Relaxed structures from a DFT study of Zn on Ni's site at the 1/2⟨110⟩ edge dislocation in Ni (Fm-3m)

They can include metastable forms and reference structures, such as a clean host or a free molecule. Learned potentials proposed many of the starting structures, and made any amorphous part.

The defect in the dipole's cell (Ni743Zn, net moment 476.8 μB), relaxed in RPBE with the first 502 atoms held:
744
Lattice="39.1815 0 0 0.065 24.6281 2.177 0 0 8.7077" pbc="T T T"
Ni 13.014 1.258 0.639
Ni 28.683 6.847 0.636
Ni 23.668 6.92 0.636
Ni 26.174 6.865 0.636
Ni 31.193 6.863 0.636
Ni 33.701 6.915 0.635
Ni 21.172 7.009 0.636
Ni 36.202 7.001 0.634
Ni 18.698 7.128 0.649
Ni 38.684 7.111 0.64
Ni 26.06 0.731 0.725
Ni 28.665 0.705 0.728
Ni 31.269 0.728 0.726
Ni 23.46 0.802 0.715
Ni 33.866 0.796 0.716
Ni 20.858 0.911 0.698
Ni 36.464 0.9 0.699
Ni 18.248 1.038 0.679
Ni 39.068 1.021 0.682
Ni 15.633 1.165 0.658
Ni 1.95 7.242 0.672
Ni 16.267 7.271 0.694
Ni 4.35 7.377 0.751
Ni 13.881 7.39 0.792
Ni 6.726 7.414 0.866
Ni 9.112 7.386 0.933
Ni 11.504 7.396 0.901
Ni 17.029 3.124 1.344
Ni 3.725 3.226 1.322
Ni 14.4 3.247 1.309
Ni 6.372 3.305 1.284
Ni 9.052 3.316 1.261
Ni 11.738 3.307 1.273
Ni 25.069 15.135 1.347
Ni 24.807 2.797 1.403
Ni 27.382 2.752 1.409
Ni 29.956 2.751 1.409
Ni 32.53 2.794 1.404
Ni 22.227 2.881 1.39
Ni 35.106 2.874 1.392
Ni 19.637 2.994 1.37
Ni 37.691 2.981 1.375
Ni 1.107 3.103 1.352
Ni 24.971 8.947 1.364
Ni 27.45 8.913 1.356
Ni 29.931 8.911 1.356
Ni 32.411 8.943 1.363
Ni 22.498 9.021 1.375
Ni 34.887 9.013 1.372
Ni 20.04 9.131 1.393
Ni 37.35 9.117 1.386
Ni 0.614 9.246 1.412
Ni 17.6 9.268 1.424
Ni 32.336 15.127 1.351
Ni 22.64 15.215 1.405
Ni 34.765 15.207 1.408
Ni 20.211 15.354 1.45
Ni 15.171 9.404 1.471
Ni 12.743 9.474 1.529
Ni 17.768 15.489 1.479
Ni 7.706 5.32 1.839
Ni 10.4 5.315 1.826
Ni 4.979 5.29 1.928
Ni 13.115 5.297 1.888
Ni 28.704 17.22 1.934
Ni 18.449 5.08 2.047
Ni 2.304 5.186 2.016
Ni 15.824 5.208 1.991
Ni 26.314 17.205 1.98
Ni 31.092 17.194 1.988
Ni 26.131 4.813 2.101
Ni 28.675 4.793 2.104
Ni 31.219 4.811 2.102
Ni 23.583 4.872 2.093
Ni 33.765 4.868 2.095
Ni 21.026 4.964 2.076
Ni 36.318 4.956 2.081
Ni 38.884 5.065 2.058
Ni 23.775 11.042 2.103
Ni 26.235 10.99 2.083
Ni 28.695 10.974 2.074
Ni 31.156 10.986 2.083
Ni 33.618 11.035 2.101
Ni 21.322 11.14 2.126
Ni 36.073 11.129 2.122
Ni 23.938 17.223 2.092
Ni 33.468 17.216 2.102
Ni 18.88 11.273 2.152
Ni 16.441 11.41 2.183
Ni 21.547 17.353 2.184
Ni 19.109 17.493 2.223
Ni 27.405 23.308 2.239
Ni 30.05 23.306 2.238
Ni 24.772 23.355 2.228
Ni 32.679 23.351 2.227
Ni 35.293 23.446 2.207
Ni 22.154 23.455 2.208
Ni 19.539 23.582 2.188
Ni 16.931 23.709 2.169
Ni 16.941 1.103 2.846
Ni 14.324 1.217 2.825
Ni 29.938 6.85 2.813
Ni 24.92 6.888 2.813
Ni 27.428 6.852 2.813
Ni 32.447 6.885 2.813
Ni 22.418 6.961 2.812
Ni 34.953 6.954 2.812
Ni 19.931 7.065 2.817
Ni 37.446 7.053 2.812
Ni 0.732 7.174 2.829
Ni 17.476 7.196 2.843
Ni 27.479 13.049 2.788
Ni 29.92 13.046 2.789
Ni 25.035 13.074 2.814
Ni 32.365 13.067 2.815
Ni 34.812 13.142 2.85
Ni 22.589 13.151 2.85
Ni 27.362 0.712 2.904
Ni 29.968 0.711 2.905
Ni 24.76 0.761 2.898
Ni 32.568 0.757 2.899
Ni 35.164 0.845 2.885
Ni 22.16 0.853 2.884
Ni 19.554 0.973 2.865
Ni 37.765 0.959 2.868
Ni 3.156 7.313 2.882
Ni 15.07 7.342 2.914
Ni 20.15 13.279 2.883
Ni 17.709 13.417 2.911
Ni 5.539 7.412 2.986
Ni 12.693 7.405 3.028
Ni 20.642 19.477 3.014
Ni 18.051 19.599 2.978
Ni 7.917 7.398 3.088
Ni 10.31 7.385 3.107
Ni 34.149 19.347 3.078
Ni 23.295 19.355 3.089
Ni 26.022 19.294 3.191
Ni 28.723 19.287 3.222
Ni 31.426 19.287 3.182
Ni 7.709 3.316 3.446
Ni 10.396 3.313 3.439
Ni 38.988 3.041 3.541
Ni 18.335 3.058 3.535
Ni 2.413 3.166 3.515
Ni 15.718 3.189 3.505
Ni 5.044 3.275 3.48
Ni 13.074 3.287 3.467
Ni 26.21 8.926 3.536
Ni 28.69 8.908 3.532
Ni 31.171 8.923 3.536
Ni 23.733 8.979 3.546
Ni 33.65 8.973 3.544
Ni 26.282 15.124 3.499
Ni 28.702 15.123 3.478
Ni 31.123 15.117 3.502
Ni 28.669 2.746 3.586
Ni 23.518 2.835 3.574
Ni 26.095 2.769 3.584
Ni 31.243 2.767 3.585
Ni 33.817 2.83 3.576
Ni 20.934 2.935 3.558
Ni 36.397 2.925 3.561
Ni 21.267 9.072 3.56
Ni 36.121 9.061 3.555
Ni 18.818 9.197 3.583
Ni 38.576 9.179 3.574
Ni 16.385 9.34 3.623
Ni 23.854 15.164 3.553
Ni 33.551 15.156 3.557
Ni 21.427 15.282 3.606
Ni 35.98 15.273 3.609
Ni 18.992 15.424 3.644
Ni 13.957 9.45 3.677
Ni 16.54 15.546 3.665
Ni 32.739 21.32 3.747
Ni 22.068 21.431 3.714
Ni 35.373 21.423 3.711
Ni 19.453 21.563 3.685
Ni 16.857 21.684 3.663
Ni 24.708 21.325 3.751
Ni 27.382 21.292 3.781
Ni 30.07 21.288 3.779
Ni 9.055 5.318 4.001
Ni 11.751 5.312 4.023
Ni 6.346 5.315 4.052
Ni 14.48 5.262 4.12
Ni 27.507 17.217 4.121
Ni 29.9 17.211 4.126
Ni 19.742 5.019 4.241
Ni 37.598 5.008 4.248
Ni 0.997 5.125 4.218
Ni 17.145 5.144 4.201
Ni 3.63 5.245 4.156
Ni 25.125 17.199 4.21
Ni 32.28 17.189 4.22
Ni 24.858 4.838 4.275
Ni 27.404 4.798 4.28
Ni 29.947 4.797 4.28
Ni 32.491 4.835 4.277
Ni 22.306 4.915 4.263
Ni 35.04 4.909 4.266
Ni 25.005 11.011 4.269
Ni 27.465 10.979 4.253
Ni 29.926 10.977 4.254
Ni 32.387 11.005 4.269
Ni 22.548 11.086 4.291
Ni 34.847 11.077 4.288
Ni 20.1 11.204 4.315
Ni 37.297 11.19 4.31
Ni 17.661 11.343 4.344
Ni 22.747 17.28 4.322
Ni 34.66 17.274 4.329
Ni 15.63 23.765 4.337
Ni 15.22 11.467 4.377
Ni 20.335 17.426 4.386
Ni 17.874 17.554 4.407
Ni 26.086 23.325 4.412
Ni 28.728 23.302 4.417
Ni 31.367 23.322 4.411
Ni 23.463 23.399 4.395
Ni 33.986 23.393 4.394
Ni 20.846 23.517 4.375
Ni 36.598 23.506 4.375
Ni 18.234 23.647 4.355
Ni 18.248 1.038 5.032
Ni 39.068 1.021 5.036
Ni 15.633 1.165 5.012
Ni 13.014 1.258 4.993
Ni 28.683 6.847 4.99
Ni 23.668 6.92 4.989
Ni 26.174 6.865 4.99
Ni 31.193 6.863 4.99
Ni 33.701 6.915 4.989
Ni 21.172 7.009 4.99
Ni 36.202 7.001 4.988
Ni 18.698 7.128 5.003
Ni 38.684 7.111 4.994
Ni 1.95 7.242 5.026
Ni 16.267 7.271 5.048
Ni 28.699 13.046 4.962
Ni 23.811 13.104 5.009
Ni 26.257 13.056 4.975
Ni 31.142 13.051 4.976
Ni 33.589 13.097 5.01
Ni 21.369 13.211 5.044
Ni 36.033 13.2 5.043
Ni 26.06 0.731 5.079
Ni 28.665 0.706 5.082
Ni 31.269 0.728 5.08
Ni 23.46 0.802 5.069
Ni 33.866 0.796 5.069
Ni 20.858 0.911 5.052
Ni 36.464 0.9 5.053
Ni 4.35 7.376 5.105
Ni 13.881 7.39 5.146
Ni 18.93 13.349 5.075
Ni 16.486 13.479 5.1
Ni 16.768 19.653 5.144
Ni 6.726 7.414 5.22
Ni 21.957 19.413 5.221
Ni 35.48 19.403 5.214
Ni 19.341 19.54 5.171
Ni 9.112 7.386 5.287
Ni 11.504 7.395 5.255
Ni 24.656 19.314 5.321
Ni 32.793 19.306 5.309
Ni 27.377 19.29 5.393
Ni 30.069 19.285 5.389
Ni 6.372 3.305 5.638
Ni 9.051 3.316 5.615
Ni 11.738 3.307 5.626
Ni 22.227 2.881 5.744
Ni 35.106 2.874 5.746
Ni 19.637 2.994 5.724
Ni 37.691 2.981 5.728
Ni 1.107 3.103 5.706
Ni 17.029 3.124 5.698
Ni 3.725 3.226 5.675
Ni 14.4 3.247 5.663
Ni 24.971 8.947 5.717
Ni 27.45 8.913 5.71
Ni 29.931 8.911 5.71
Ni 32.411 8.943 5.716
Ni 22.498 9.021 5.729
Ni 34.887 9.013 5.726
Ni 20.04 9.131 5.746
Ni 37.35 9.117 5.739
Ni 25.069 15.135 5.701
Ni 27.492 15.124 5.66
Ni 29.911 15.119 5.662
Ni 32.336 15.127 5.705
Ni 24.807 2.797 5.757
Ni 27.382 2.752 5.762
Ni 29.956 2.751 5.763
Ni 32.53 2.794 5.758
Ni 0.614 9.246 5.765
Ni 17.6 9.268 5.778
Ni 15.171 9.404 5.825
Ni 22.64 15.215 5.758
Ni 34.765 15.207 5.761
Ni 20.211 15.354 5.804
Ni 17.768 15.489 5.833
Ni 18.153 21.625 5.85
Ni 12.743 9.474 5.883
Ni 26.041 21.301 5.946
Ni 31.409 21.295 5.943
Ni 23.384 21.371 5.908
Ni 34.06 21.365 5.905
Ni 20.758 21.497 5.875
Ni 28.726 21.289 5.962
Ni 7.706 5.32 6.193
Ni 10.4 5.315 6.18
Ni 13.115 5.297 6.241
Ni 15.824 5.208 6.345
Ni 4.98 5.29 6.282
Ni 26.314 17.205 6.333
Ni 28.704 17.22 6.288
Ni 31.092 17.194 6.342
Ni 23.583 4.872 6.447
Ni 33.765 4.868 6.449
Ni 21.026 4.964 6.43
Ni 36.318 4.956 6.435
Ni 18.449 5.08 6.401
Ni 38.884 5.065 6.412
Ni 2.304 5.186 6.37
Ni 26.235 10.99 6.437
Ni 28.695 10.974 6.428
Ni 31.156 10.986 6.437
Ni 23.938 17.223 6.446
Ni 26.131 4.813 6.455
Ni 28.675 4.793 6.458
Ni 31.219 4.811 6.456
Ni 23.775 11.042 6.457
Ni 33.618 11.035 6.455
Ni 21.322 11.14 6.479
Ni 36.073 11.129 6.476
Ni 18.88 11.273 6.506
Ni 16.441 11.41 6.537
Ni 33.468 17.216 6.456
Ni 21.547 17.353 6.537
Ni 19.539 23.582 6.542
Ni 16.931 23.709 6.523
Ni 19.109 17.493 6.577
Ni 27.405 23.308 6.593
Ni 30.05 23.306 6.592
Ni 24.772 23.355 6.582
Ni 32.679 23.351 6.581
Ni 35.293 23.446 6.561
Ni 22.154 23.455 6.562
Ni 27.479 13.049 7.142
Ni 29.92 13.046 7.142
Ni 35.164 0.845 7.239
Ni 22.16 0.853 7.238
Ni 19.554 0.973 7.219
Ni 37.765 0.959 7.222
Ni 16.941 1.103 7.2
Ni 14.324 1.217 7.179
Ni 29.938 6.85 7.167
Ni 24.92 6.888 7.167
Ni 27.428 6.852 7.167
Ni 32.447 6.885 7.167
Ni 22.418 6.961 7.166
Ni 34.953 6.954 7.166
Ni 19.931 7.065 7.171
Ni 37.446 7.053 7.167
Ni 0.732 7.174 7.183
Ni 17.476 7.196 7.197
Ni 3.156 7.313 7.236
Ni 25.035 13.074 7.168
Ni 32.365 13.067 7.169
Ni 34.812 13.142 7.204
Ni 22.589 13.151 7.204
Ni 20.15 13.279 7.237
Ni 27.362 0.712 7.258
Ni 29.968 0.711 7.259
Ni 24.76 0.761 7.252
Ni 32.568 0.757 7.253
Ni 15.07 7.342 7.268
Ni 5.539 7.412 7.34
Ni 17.709 13.417 7.265
Ni 18.051 19.599 7.332
Ni 7.917 7.398 7.442
Ni 12.694 7.405 7.382
Ni 34.149 19.347 7.432
Ni 23.294 19.354 7.442
Ni 20.642 19.477 7.368
Ni 10.31 7.385 7.461
Ni 26.022 19.294 7.545
Ni 31.426 19.287 7.536
Ni 28.723 19.288 7.576
Ni 5.044 3.275 7.834
Ni 7.709 3.316 7.8
Ni 10.396 3.314 7.793
Ni 13.074 3.287 7.821
Ni 28.702 15.123 7.833
Ni 28.669 2.746 7.94
Ni 23.518 2.835 7.928
Ni 26.095 2.769 7.938
Ni 31.243 2.767 7.939
Ni 33.817 2.83 7.93
Ni 20.934 2.935 7.912
Ni 36.397 2.925 7.915
Ni 38.988 3.041 7.895
Ni 18.335 3.058 7.889
Ni 2.413 3.167 7.869
Ni 15.718 3.19 7.859
Ni 26.21 8.926 7.89
Ni 28.69 8.908 7.886
Ni 31.171 8.923 7.89
Ni 23.733 8.979 7.9
Ni 33.65 8.973 7.898
Ni 21.267 9.072 7.914
Ni 36.121 9.061 7.909
Ni 18.818 9.197 7.937
Ni 38.576 9.179 7.928
Ni 26.282 15.124 7.853
Ni 31.123 15.117 7.856
Ni 23.854 15.164 7.907
Ni 33.551 15.156 7.911
Ni 16.385 9.34 7.977
Ni 13.957 9.45 8.031
Ni 21.427 15.282 7.961
Ni 35.98 15.273 7.963
Ni 18.992 15.424 7.998
Ni 16.54 15.546 8.019
Ni 19.453 21.563 8.038
Ni 16.857 21.684 8.016
Ni 24.707 21.325 8.105
Ni 27.382 21.292 8.135
Ni 30.069 21.288 8.133
Ni 32.739 21.32 8.101
Ni 22.068 21.431 8.067
Ni 35.373 21.423 8.065
Ni 6.346 5.315 8.406
Ni 9.054 5.318 8.355
Ni 11.751 5.312 8.377
Ni 3.63 5.245 8.51
Ni 14.48 5.262 8.474
Ni 27.507 17.217 8.475
Ni 29.901 17.211 8.48
Ni 24.858 4.838 8.629
Ni 27.404 4.798 8.634
Ni 29.947 4.797 8.635
Ni 32.491 4.835 8.631
Ni 22.306 4.915 8.617
Ni 35.04 4.909 8.62
Ni 19.742 5.019 8.595
Ni 37.598 5.008 8.602
Ni 0.997 5.125 8.572
Ni 17.145 5.144 8.556
Ni 25.005 11.011 8.623
Ni 27.465 10.979 8.608
Ni 29.926 10.976 8.608
Ni 32.387 11.005 8.623
Ni 22.548 11.086 8.645
Ni 34.847 11.077 8.642
Ni 25.125 17.2 8.564
Ni 32.28 17.189 8.575
Ni 20.1 11.204 8.669
Ni 37.297 11.19 8.664
Ni 17.661 11.343 8.698
Ni 15.22 11.467 8.731
Ni 22.747 17.28 8.676
Ni 34.66 17.274 8.683
Ni 20.335 17.426 8.74
Ni 23.463 23.399 8.749
Ni 33.986 23.393 8.749
Ni 20.846 23.517 8.729
Ni 36.598 23.506 8.729
Ni 18.234 23.647 8.709
Ni 15.63 23.765 8.691
Ni 17.874 17.554 8.761
Ni 26.086 23.325 8.766
Ni 28.728 23.303 8.771
Ni 31.367 23.322 8.765
Ni 28.699 13.046 9.315
Ni 26.258 13.056 9.329
Ni 31.142 13.051 9.331
Ni 23.811 13.104 9.363
Ni 33.589 13.097 9.364
Ni 21.369 13.211 9.398
Ni 36.033 13.2 9.397
Ni 18.93 13.349 9.429
Ni 16.486 13.479 9.454
Ni 19.341 19.54 9.525
Ni 16.768 19.653 9.498
Ni 21.957 19.413 9.576
Ni 35.48 19.403 9.569
Ni 24.656 19.314 9.675
Ni 27.377 19.289 9.747
Ni 30.069 19.285 9.744
Ni 32.793 19.306 9.663
Ni 27.492 15.124 10.014
Ni 29.911 15.119 10.016
Ni 20.758 21.497 10.229
Ni 18.153 21.625 10.204
Ni 26.041 21.301 10.3
Ni 28.726 21.289 10.316
Ni 31.409 21.295 10.297
Ni 23.384 21.371 10.262
Ni 34.06 21.365 10.259
Ni 5.108 1.246 0.643
Ni 7.734 1.297 0.63
Ni 10.38 1.3 0.629
Ni 2.494 1.145 0.663
Ni 3.046 9.381 1.454
Ni 5.475 9.471 1.51
Ni 37.194 15.341 1.452
Ni 0.455 15.471 1.479
Ni 2.914 15.579 1.494
Ni 5.382 15.634 1.499
Ni 15.309 15.595 1.495
Ni 7.885 15.67 1.507
Ni 10.359 15.692 1.512
Ni 12.837 15.662 1.505
Ni 7.901 9.485 1.558
Ni 10.321 9.479 1.565
Ni 38.518 11.255 2.146
Ni 6.521 23.873 2.142
Ni 9.125 23.903 2.139
Ni 11.729 23.88 2.142
Ni 1.777 11.388 2.175
Ni 4.219 11.495 2.209
Ni 6.668 11.549 2.243
Ni 13.998 11.509 2.218
Ni 35.861 17.345 2.189
Ni 38.302 17.478 2.225
Ni 1.59 17.591 2.234
Ni 16.633 17.608 2.233
Ni 4.075 17.681 2.233
Zn 6.609 17.741 2.233
Ni 11.639 17.744 2.233
Ni 14.136 17.693 2.233
Ni 9.145 17.759 2.233
Ni 37.902 23.568 2.189
Ni 1.325 23.691 2.171
Ni 3.922 23.8 2.153
Ni 14.33 23.814 2.152
Ni 9.111 11.556 2.262
Ni 11.552 11.55 2.251
Ni 1.189 1.083 2.85
Ni 3.8 1.2 2.83
Ni 6.419 1.278 2.812
Ni 9.056 1.303 2.805
Ni 11.7 1.285 2.81
Ni 37.252 13.266 2.881
Ni 0.512 13.399 2.909
Ni 2.961 13.516 2.931
Ni 15.26 13.531 2.934
Ni 7.866 19.829 2.948
Ni 10.399 19.812 2.943
Ni 12.942 19.775 2.948
Ni 5.419 13.588 2.953
Ni 7.882 13.621 2.969
Ni 10.342 13.628 2.97
Ni 12.803 13.6 2.956
Ni 36.79 19.465 3.01
Ni 0.191 19.584 2.978
Ni 2.75 19.687 2.958
Ni 15.49 19.701 2.958
Ni 5.288 19.785 2.952
Ni 1.832 9.315 3.608
Ni 38.415 15.409 3.645
Ni 3.967 21.774 3.649
Ni 6.55 21.838 3.636
Ni 11.701 21.843 3.639
Ni 14.275 21.781 3.647
Ni 9.131 21.869 3.637
Ni 4.26 9.436 3.658
Ni 6.689 9.486 3.715
Ni 9.111 9.481 3.744
Ni 11.531 9.48 3.729
Ni 1.685 15.53 3.664
Ni 4.157 15.625 3.676
Ni 14.073 15.634 3.678
Ni 6.633 15.658 3.701
Ni 9.112 15.699 3.689
Ni 11.596 15.684 3.686
Ni 37.982 21.549 3.684
Ni 1.39 21.668 3.664
Ni 0.557 11.322 4.337
Ni 2.623 23.748 4.34
Ni 5.221 23.843 4.323
Ni 7.822 23.895 4.316
Ni 10.428 23.897 4.318
Ni 13.031 23.853 4.323
Ni 2.997 11.449 4.368
Ni 5.443 11.529 4.404
Ni 12.774 11.536 4.413
Ni 7.891 11.555 4.433
Ni 10.331 11.557 4.436
Ni 37.075 17.414 4.389
Ni 0.354 17.538 4.41
Ni 2.844 17.641 4.412
Ni 5.341 17.713 4.428
Ni 12.886 17.723 4.411
Ni 15.386 17.655 4.41
Ni 7.877 17.753 4.429
Ni 10.379 17.757 4.411
Ni 39.204 23.631 4.357
Ni 2.495 1.144 5.017
Ni 5.108 1.245 4.997
Ni 7.734 1.297 4.984
Ni 10.379 1.299 4.983
Ni 38.472 13.333 5.072
Ni 1.735 13.461 5.097
Ni 4.19 13.561 5.118
Ni 6.651 13.606 5.144
Ni 9.111 13.631 5.148
Ni 11.572 13.618 5.141
Ni 14.032 13.571 5.122
Ni 1.474 19.637 5.143
Ni 4.025 19.731 5.127
Ni 14.214 19.742 5.129
Ni 6.578 19.787 5.114
Ni 9.127 19.816 5.118
Ni 11.668 19.797 5.121
Ni 38.087 19.526 5.168
Ni 3.046 9.381 5.808
Ni 37.195 15.342 5.806
Ni 0.457 15.472 5.833
Ni 2.917 15.58 5.847
Ni 15.308 15.595 5.849
Ni 2.682 21.72 5.833
Ni 15.565 21.736 5.831
Ni 5.262 21.804 5.813
Ni 12.987 21.816 5.819
Ni 7.838 21.852 5.808
Ni 10.413 21.857 5.815
Ni 5.475 9.472 5.864
Ni 7.901 9.486 5.912
Ni 10.321 9.48 5.919
Ni 5.393 15.654 5.864
Ni 7.875 15.691 5.871
Ni 10.357 15.693 5.865
Ni 12.836 15.663 5.859
Ni 36.68 21.485 5.874
Ni 0.098 21.61 5.851
Ni 38.518 11.255 6.5
Ni 1.776 11.388 6.529
Ni 35.861 17.345 6.542
Ni 37.902 23.568 6.543
Ni 1.324 23.691 6.525
Ni 3.923 23.797 6.507
Ni 14.33 23.814 6.506
Ni 6.521 23.871 6.495
Ni 9.124 23.899 6.493
Ni 11.73 23.881 6.497
Ni 4.22 11.498 6.562
Ni 6.668 11.55 6.597
Ni 11.552 11.55 6.604
Ni 13.998 11.509 6.572
Ni 9.111 11.559 6.615
Ni 38.301 17.478 6.579
Ni 1.595 17.592 6.588
Ni 16.633 17.608 6.587
Ni 4.089 17.68 6.587
Ni 6.608 17.737 6.586
Ni 11.633 17.744 6.587
Ni 14.136 17.693 6.587
Ni 9.13 17.758 6.586
Ni 1.19 1.083 7.204
Ni 3.801 1.2 7.184
Ni 6.419 1.278 7.166
Ni 9.056 1.303 7.159
Ni 11.699 1.285 7.163
Ni 37.252 13.265 7.235
Ni 0.511 13.398 7.262
Ni 2.959 13.514 7.284
Ni 15.261 13.531 7.288
Ni 5.419 13.592 7.309
Ni 7.882 13.625 7.325
Ni 10.344 13.626 7.322
Ni 12.803 13.599 7.309
Ni 0.193 19.583 7.331
Ni 2.753 19.686 7.313
Ni 15.49 19.701 7.312
Ni 5.304 19.764 7.294
Ni 7.851 19.806 7.289
Ni 10.396 19.81 7.297
Ni 12.94 19.774 7.301
Ni 36.79 19.465 7.364
Ni 1.831 9.314 7.962
Ni 4.26 9.436 8.011
Ni 38.414 15.409 7.998
Ni 1.684 15.53 8.019
Ni 4.151 15.62 8.031
Ni 14.074 15.634 8.031
Ni 6.633 15.68 8.044
Ni 9.119 15.694 8.045
Ni 11.597 15.682 8.04
Ni 37.982 21.549 8.038
Ni 1.393 21.667 8.018
Ni 3.976 21.765 8
Ni 6.55 21.841 7.984
Ni 11.698 21.841 7.993
Ni 14.275 21.78 8.001
Ni 9.123 21.859 7.989
Ni 6.689 9.486 8.068
Ni 9.111 9.481 8.097
Ni 11.531 9.48 8.083
Ni 0.556 11.322 8.691
Ni 2.997 11.448 8.722
Ni 37.075 17.414 8.743
Ni 5.342 17.713 8.744
Ni 7.876 17.753 8.743
Ni 39.205 23.63 8.711
Ni 2.625 23.747 8.692
Ni 5.221 23.842 8.677
Ni 7.822 23.894 8.67
Ni 10.427 23.896 8.671
Ni 13.03 23.852 8.677
Ni 5.443 11.528 8.757
Ni 12.775 11.535 8.767
Ni 7.89 11.554 8.786
Ni 10.332 11.556 8.79
Ni 0.354 17.537 8.762
Ni 2.844 17.638 8.763
Ni 12.886 17.723 8.763
Ni 15.386 17.654 8.764
Ni 10.378 17.754 8.762
Ni 38.472 13.332 9.426
Ni 1.733 13.459 9.45
Ni 4.185 13.551 9.47
Ni 6.65 13.609 9.492
Ni 9.116 13.621 9.5
Ni 11.575 13.617 9.495
Ni 14.033 13.571 9.476
Ni 38.087 19.525 9.522
Ni 1.475 19.636 9.498
Ni 4.033 19.726 9.482
Ni 14.214 19.742 9.482
Ni 6.578 19.811 9.457
Ni 9.119 19.811 9.472
Ni 11.667 19.796 9.475
Ni 36.68 21.485 10.227
Ni 0.099 21.609 10.204
Ni 2.686 21.719 10.185
Ni 15.565 21.736 10.185
Ni 5.262 21.809 10.171
Ni 12.986 21.816 10.172
Ni 7.837 21.857 10.165
Ni 10.41 21.856 10.167
